Relaxed structures from a DFT study of gaseous IrH2Cl; name: chlorodihydridoiridium

They can include metastable forms and fragments. An ion may have rearranged or come apart. Learned potentials proposed many of the starting structures.

The neutral form of IrH2Cl (1 Cl, 2 H and 1 Ir atoms, singlet), relaxed in ωB97X-D3(BJ):
4
pbc="F F F"
Ir -0.4 0.529 -0.069
H 0.056 -0.148 -1.364
H 1.073 0.828 0.221
Cl -0.728 -1.209 1.212

The cation of IrH2Cl (1 Cl, 2 H and 1 Ir atoms, charge +1, doublet), relaxed in ωB97X-D3(BJ):
4
pbc="F F F"
Ir -0.464 0.627 -0.028
H 0.107 -0.119 -1.232
H 1.05 0.639 0.175
Cl -0.693 -1.147 1.084

The anion of IrH2Cl (1 Cl, 2 H and 1 Ir atoms, charge -1, doublet), relaxed in ωB97X-D3(BJ):
4
pbc="F F F"
Ir -0.034 -0.036 0.039
H 0.428 0.239 -1.435
H 0.941 1.186 -0.095
Cl -1.335 -1.39 1.491
